Relaxed point defects in Ti5N7C (Pmmm)

Each is one defect in a periodic cell, named by the atoms that it adds and removes. Nearby atoms may have rearranged, and its site needn't be the most stable one. Unless it was free, the lattice is the bulk crystal's, which may come from another functional.

One interstitial He atom (C2HeN14Ti10, net moment 0.8 μB), relaxed in r2SCAN with the lattice free:
27
Lattice="0 -4.1317 -11.4027 -3.043 0 11.4027 0 0 -22.8055" pbc="T T T"
C -1.468 -4.12 -28.511
N -1.468 -4.12 -27.295
N -1.468 -4.12 -24.35
Ti -2.99 -4.12 -22.81
N -1.468 -4.12 -21.27
Ti -1.47 -2.055 -21.237
Ti -2.99 -4.124 -19.792
N -1.468 -4.12 -18.325
C -1.468 -4.12 -17.109
He -2.99 -2.055 -17.109
N -1.468 -4.12 -15.892
Ti -2.99 -4.124 -14.425
N -2.99 -2.055 -14.224
Ti -1.47 -2.055 -12.98
N -1.468 -4.12 -12.947
Ti -2.99 -4.12 -11.407
N -2.99 -2.055 -11.407
N -1.468 -4.12 -9.868
Ti -1.466 -2.055 -9.835
N -2.99 -2.055 -8.586
Ti -2.99 -4.117 -8.389
N -1.468 -4.12 -6.923
Ti -2.99 -4.117 -3.023
N -2.99 -2.054 -2.826
Ti -1.466 -2.054 -1.577
N -2.99 -2.054 -0.005
N -2.99 -2.054 2.812
